Relaxed point defects in ZnGa (Cmcm)

Each is one defect in a periodic cell, named by the atoms that it adds and removes. Nearby atoms may have rearranged, and its site needn't be the most stable one. Unless it was free, the lattice is the bulk crystal's, which may come from another functional.

One interstitial H atom (Ga18HZn18), relaxed in r2SCAN with the lattice free:
37
Lattice="-8.033 0.0007 0.0002 -12.0485 7.7702 0.0005 -0.0002 0.0004 -9.324" pbc="T T T"
Ga -13.351 6.676 -8.551
Zn -10.672 2.982 -8.532
Zn -8.006 3.04 -8.458
Zn -5.304 3.04 -8.459
Ga -16.023 6.676 -8.549
Ga -10.671 6.684 -8.521
Ga -9.345 1.129 -6.99
Ga -6.658 1.15 -6.99
Ga -3.971 1.13 -6.99
Zn -14.689 4.849 -6.989
Zn -11.995 4.824 -6.989
Zn -9.352 4.823 -6.989
Zn -8.006 3.039 -5.521
Zn -5.304 3.04 -5.52
Ga -10.671 6.684 -5.457
Zn -10.672 2.981 -5.447
Ga -16.023 6.676 -5.429
Ga -13.35 6.676 -5.428
Ga -6.656 1.201 -4.024
Zn -12.04 4.73 -3.971
Zn -9.305 4.728 -3.973
Ga -9.324 1.111 -3.856
Ga -3.989 1.11 -3.856
Zn -14.69 4.744 -3.901
H -6.653 0.184 -2.328
Zn -10.672 3.003 -2.328
Zn -7.993 2.992 -2.328
Zn -5.316 2.993 -2.328
Ga -10.67 6.258 -2.327
Ga -16.025 6.59 -2.327
Ga -13.348 6.59 -2.327
Ga -9.324 1.111 -0.799
Ga -3.989 1.11 -0.799
Zn -14.69 4.744 -0.754
Zn -12.04 4.73 -0.684
Zn -9.305 4.728 -0.682
Ga -6.656 1.201 -0.631

One interstitial F atom (FGa32Zn32), relaxed in r2SCAN with the lattice free:
65
Lattice="-10.8432 0 0.001 -4.0654 7.919 -6.0398 -8.1308 0.0001 -12.0796" pbc="T T T"
Ga -16.308 6.843 -17.281
Ga -13.487 6.811 -17.246
Zn -14.915 4.894 -15.784
Zn -12.179 4.861 -15.785
Ga -18.983 6.824 -14.36
Zn -18.972 3.032 -14.292
Zn -10.841 2.995 -14.349
Zn -16.262 3.08 -14.349
Ga -16.262 6.814 -14.349
Ga -13.542 6.824 -14.337
Ga -10.841 6.755 -14.349
Ga -12.204 1.116 -12.879
Ga -9.472 1.103 -12.862
Ga -14.917 1.185 -12.886
Zn -14.888 4.845 -12.889
Zn -12.204 4.838 -12.915
Zn -17.61 4.894 -12.913
Zn -9.502 4.861 -12.913
Ga -17.607 1.167 -12.792
Ga -8.194 6.811 -11.452
Zn -13.527 3.076 -11.374
Zn -10.847 3.106 -11.408
Zn -8.138 3.113 -11.375
Ga -16.217 6.843 -11.416
Ga -10.859 6.752 -11.385
Zn -16.261 3.088 -11.333
Ga -13.545 6.66 -11.284
Ga -14.799 1.006 -10.062
Zn -17.626 5.043 -10.133
Ga -9.53 1.226 -9.949
Ga -6.81 1.098 -9.842
Ga -12.175 1.227 -9.805
Zn -14.917 4.86 -9.82
Zn -12.18 4.911 -9.832
Zn -9.477 4.885 -9.826
Zn -15.939 2.703 -8.52
Zn -13.489 3.154 -8.297
Zn -10.905 3.154 -8.32
F -6.775 3.839 -8.309
Ga -16.279 6.718 -8.314
Ga -8.115 6.718 -8.303
Ga -13.555 6.844 -8.273
Ga -10.839 6.844 -8.344
Zn -8.455 2.703 -8.097
Ga -6.741 1.098 -6.777
Ga -12.219 1.227 -6.812
Zn -14.917 4.885 -6.792
Zn -12.214 4.911 -6.786
Zn -9.477 4.859 -6.798
Ga -14.864 1.226 -6.669
Ga -9.595 1.006 -6.556
Zn -6.768 5.043 -6.485
Zn -8.133 3.088 -5.284
Ga -10.849 6.66 -5.334
Zn -13.547 3.106 -5.21
Zn -10.867 3.076 -5.244
Zn -5.413 3.113 -5.243
Ga -13.535 6.752 -5.233
Ga -4.078 1.103 -3.757
Ga -6.787 1.167 -3.825
Ga -12.19 1.116 -3.739
Ga -9.477 1.185 -3.731
Zn -12.19 4.838 -3.702
Zn -9.506 4.845 -3.728
Zn -5.422 3.032 -2.326

One interstitial B atom (BGa32Zn32), relaxed in r2SCAN with the lattice free:
65
Lattice="-10.6501 -0.0007 -0.0273 -4.0099 7.7514 -6.2657 -8.0189 -0.0006 -12.5314" pbc="T T T"
Ga -13.349 6.639 -14.964
Zn -18.696 3.02 -14.927
Zn -10.701 3.022 -14.876
Zn -16.038 3.095 -14.862
Zn -13.355 3.097 -14.932
Ga -18.69 6.581 -14.89
Ga -10.706 6.58 -14.911
Ga -16.044 6.643 -14.831
Ga -17.356 1.123 -13.449
Ga -14.682 1.159 -13.423
Ga -9.367 1.129 -13.343
Ga -12.04 1.162 -13.312
Zn -17.373 4.786 -13.269
Zn -14.676 4.822 -13.309
Zn -12.016 4.805 -13.292
Zn -9.384 4.786 -13.318
Zn -16.02 2.991 -11.847
Zn -13.345 3.025 -11.783
Zn -8.057 3.018 -11.794
Ga -16.018 6.66 -11.751
Zn -10.696 2.993 -11.746
Ga -10.697 6.627 -11.689
Ga -8.031 6.63 -11.688
Ga -13.363 6.666 -11.746
Ga -14.646 1.119 -10.403
Ga -6.737 1.131 -10.385
Ga -9.365 1.146 -10.179
Zn -14.698 4.735 -10.226
Zn -6.687 4.732 -10.207
Zn -12.032 4.781 -10.209
Zn -9.355 4.781 -10.191
Ga -12.027 1.102 -10.133
Ga -13.365 6.616 -8.684
B -16.013 0.669 -8.646
Zn -16.013 2.994 -8.646
Zn -13.339 3.032 -8.637
Zn -10.69 3.043 -8.638
Zn -8.038 3.03 -8.632
Ga -16.013 6.598 -8.646
Ga -10.69 6.642 -8.635
Ga -8.012 6.621 -8.582
Ga -9.352 1.106 -7.137
Ga -12.012 1.153 -7.087
Zn -14.689 4.73 -7.055
Zn -12.021 4.777 -7.072
Zn -9.348 4.778 -7.064
Zn -6.681 4.735 -7.045
Ga -14.64 1.128 -6.88
Ga -6.733 1.118 -6.864
Ga -13.345 6.633 -5.579
Ga -10.678 6.625 -5.577
Zn -13.32 3.016 -5.469
Zn -10.679 2.994 -5.513
Zn -8.033 3.027 -5.484
Ga -8.015 6.661 -5.525
Ga -5.361 6.663 -5.522
Zn -5.359 2.991 -5.422
Ga -9.335 1.16 -3.951
Zn -11.993 4.789 -3.951
Zn -9.359 4.806 -3.968
Zn -6.701 4.823 -3.956
Zn -4.006 4.789 -4.004
Ga -12.011 1.122 -3.925
Ga -4.023 1.125 -3.819
Ga -6.695 1.163 -3.842

One interstitial C atom (CGa32Zn32), relaxed in r2SCAN with the lattice free:
65
Lattice="10.835 0.0052 0.0244 -4.0788 -7.9526 -6.0058 -8.1538 -0.0055 -12.0102" pbc="T T T"
Ga -5.422 -6.942 -15.801
Ga -8.13 -6.824 -15.843
Ga -2.754 -6.822 -15.798
Ga -0.059 -6.82 -15.806
Zn -9.51 -5.183 -14.289
Zn -6.71 -5.053 -14.283
Zn -4.088 -5.004 -14.261
C -9.503 -3.119 -14.277
Zn -1.468 -5.051 -14.241
Zn -5.421 -3.087 -12.856
Zn -8.051 -3.1 -12.752
Zn -2.731 -3.109 -12.848
Ga -2.749 -6.94 -12.721
Ga -8.121 -6.817 -12.724
Ga -5.419 -6.82 -12.727
Ga -0.04 -6.815 -12.686
Zn -0.102 -3.15 -12.718
Ga -1.359 -1.171 -11.405
Zn -1.393 -4.893 -11.289
Zn -6.778 -4.847 -11.307
Zn -4.084 -4.831 -11.313
Ga -6.777 -1.171 -11.299
Ga -4.082 -1.193 -11.286
Zn 1.348 -4.92 -11.138
Ga 1.343 -1.137 -11.147
Ga -5.423 -6.776 -9.856
Ga 2.72 -6.764 -9.766
Ga -2.728 -6.706 -9.763
Zn -2.722 -3.078 -9.777
Zn -0.033 -3.086 -9.778
Zn 2.724 -3.068 -9.756
Ga -0.026 -6.783 -9.748
Zn -5.423 -3.069 -9.742
Zn -4.096 -4.893 -8.251
Zn 4.077 -4.885 -8.27
Zn 1.355 -4.846 -8.278
Ga 1.343 -1.202 -8.272
Ga -4.059 -1.134 -8.283
Zn -1.373 -4.85 -8.232
Ga -1.363 -1.204 -8.242
Ga 4.043 -1.128 -8.232
Ga 0.016 -6.784 -6.765
Ga 2.723 -6.701 -6.755
Zn -2.74 -3.075 -6.755
Zn 5.409 -3.066 -6.775
Ga -2.735 -6.766 -6.748
Ga 5.409 -6.774 -6.662
Zn 0.016 -3.086 -6.73
Zn 2.709 -3.072 -6.739
Zn -1.371 -4.924 -5.372
Ga -1.357 -1.134 -5.373
Zn 1.379 -4.895 -5.229
Zn 4.067 -4.823 -5.198
Zn 6.754 -4.84 -5.207
Ga 4.068 -1.186 -5.231
Ga 6.762 -1.161 -5.215
Ga 1.346 -1.171 -5.108
Zn 0.088 -3.156 -3.801
Zn 8.031 -3.088 -3.764
Zn 2.715 -3.102 -3.663
Zn 5.403 -3.077 -3.654
Ga -1.327 -1.052 -2.287
Ga 4.074 -1.097 -2.251
Ga 6.726 -1.033 -2.265
Ga 1.426 -1.034 -2.232

One interstitial He atom (Ga32HeZn32), relaxed in r2SCAN with the lattice free:
65
Lattice="-10.8283 0 0.004 -4.0583 7.8861 -6.0969 -8.1166 0 -12.1939" pbc="T T T"
Zn -14.907 4.905 -15.887
Zn -16.262 3.075 -14.458
Zn -13.505 3.075 -14.498
Zn -10.804 3.181 -14.544
Ga -18.944 6.136 -14.47
Ga -10.823 6.136 -14.487
Ga -16.35 6.735 -14.463
Ga -13.417 6.735 -14.493
Zn -18.963 3.181 -14.413
Ga -14.864 1.131 -13.051
Zn -14.86 4.905 -13.07
Ga -12.148 1.133 -12.974
Ga -17.623 1.229 -13.021
Ga -9.5 1.235 -12.942
Zn -17.55 4.839 -12.751
Zn -12.199 4.753 -12.784
Zn -9.515 4.768 -12.641
Zn -16.172 3.117 -11.537
Zn -13.524 3.064 -11.501
Ga -13.541 6.767 -11.493
Ga -10.858 6.841 -11.471
Ga -16.188 6.768 -11.414
Ga -8.109 6.811 -11.406
Zn -8.15 3.05 -11.347
Zn -10.872 2.971 -11.236
Ga -17.575 1.219 -10.184
Ga -14.85 1.314 -10.118
Ga -9.463 1.098 -9.888
Zn -12.229 4.874 -9.866
Zn -9.492 4.903 -9.903
Zn -6.711 4.856 -9.924
Ga -12.232 1.158 -9.789
Zn -14.868 4.84 -9.845
Zn -8.07 3.031 -8.488
Ga -8.094 6.754 -8.467
He -16.239 0.233 -8.379
Zn -16.239 2.994 -8.379
Zn -10.825 3.092 -8.381
Ga -10.825 6.714 -8.381
Ga -16.239 6.804 -8.379
Zn -13.58 3.031 -8.275
Ga -13.556 6.754 -8.295
Ga -9.418 1.158 -6.973
Ga -12.187 1.098 -6.874
Zn -6.783 4.84 -6.918
Zn -12.158 4.903 -6.859
Zn -9.421 4.874 -6.897
Zn -14.939 4.856 -6.839
Ga -14.903 1.219 -6.575
Ga -6.8 1.314 -6.645
Zn -10.779 2.971 -5.526
Zn -13.501 3.05 -5.415
Ga -13.541 6.811 -5.357
Zn -8.126 3.064 -5.262
Ga -10.792 6.841 -5.292
Ga -8.11 6.767 -5.27
Ga -5.463 6.768 -5.349
Zn -5.478 3.117 -5.226
Zn -12.135 4.768 -4.121
Zn -9.452 4.753 -3.979
Zn -4.101 4.839 -4.012
Ga -9.503 1.133 -3.789
Ga -12.15 1.235 -3.821
Ga -6.786 1.131 -3.711
Ga -4.027 1.229 -3.742
